Relaxed structures: BeCu2SiS4

In BeCu2SiS4, a fraction x of the Cu atoms was replaced by Ag. Every composition used one cell of 8 atoms with 2 of these sites, and the atoms and the lattice relaxed.

BeCu2SiS4 (I-42m), relaxed in BEEF-vdW (VASP):
{"group": "I-42m", "cell": {"a": 5.035, "c": 10.833}, "sites": [["Be", "2a", 0, 0, 0], ["Cu", "4d", 0, 0.5, 0.25], ["S", "8i", 0.2492, 0.2492, 0.8864], ["Si", "2b", 0, 0, 0.5]]}

BeCuAgSiS4 (I-4), relaxed in PBEsol (our DFT code):
{"group": "I-4", "cell": {"a": 5.024, "c": 11.057}, "sites": [["Ag", "2d", 0, 0.5, 0.75], ["Be", "2a", 0, 0, 0], ["Cu", "2c", 0, 0.5, 0.25], ["S", "8g", 0.2328, 0.7358, 0.1094], ["Si", "2b", 0, 0, 0.5]]}

BeCuAgSiS4 (I-4), relaxed in LDA (GPAW):
{"group": "I-4", "cell": {"a": 4.994, "c": 10.917}, "sites": [["Ag", "2d", 0, 0.5, 0.75], ["Be", "2a", 0, 0, 0], ["Cu", "2c", 0, 0.5, 0.25], ["S", "8g", 0.2324, 0.7367, 0.1102], ["Si", "2b", 0, 0, 0.5]]}

BeCuAgSiS4 (I-4), relaxed in BEEF-vdW (VASP):
{"group": "I-4", "cell": {"a": 5.062, "c": 11.539}, "sites": [["Ag", "2d", 0, 0.5, 0.75], ["Be", "2a", 0, 0, 0], ["Cu", "2c", 0, 0.5, 0.25], ["S", "8g", 0.2348, 0.265, 0.3945], ["Si", "2b", 0, 0, 0.5]]}

BeCuAgSiS4 (I-4), relaxed in r2SCAN+D3(BJ) (our DFT code):
{"group": "I-4", "cell": {"a": 5.01, "c": 11.205}, "sites": [["Ag", "2d", 0, 0.5, 0.75], ["Be", "2a", 0, 0, 0], ["Cu", "2c", 0, 0.5, 0.25], ["S", "8g", 0.2339, 0.7345, 0.1077], ["Si", "2b", 0, 0, 0.5]]}

BeAg2SiS4 (I-42m), relaxed in PBEsol (our DFT code):
{"group": "I-42m", "cell": {"a": 4.979, "c": 11.993}, "sites": [["Ag", "4d", 0, 0.5, 0.25], ["Be", "2a", 0, 0, 0], ["S", "8i", 0.2484, 0.2484, 0.8981], ["Si", "2b", 0, 0, 0.5]]}

BeAg2SiS4 (I-42m), relaxed in LDA (GPAW):
{"group": "I-42m", "cell": {"a": 4.949, "c": 11.817}, "sites": [["Ag", "4d", 0, 0.5, 0.25], ["Be", "2a", 0, 0, 0], ["S", "8i", 0.2477, 0.2477, 0.8972], ["Si", "2b", 0, 0, 0.5]]}

BeAg2SiS4 (I-42m), relaxed in BEEF-vdW (VASP):
{"group": "I-42m", "cell": {"a": 5.023, "c": 12.531}, "sites": [["Ag", "4d", 0, 0.5, 0.25], ["Be", "2a", 0, 0, 0], ["S", "8i", 0.25, 0.25, 0.9021], ["Si", "2b", 0, 0, 0.5]]}
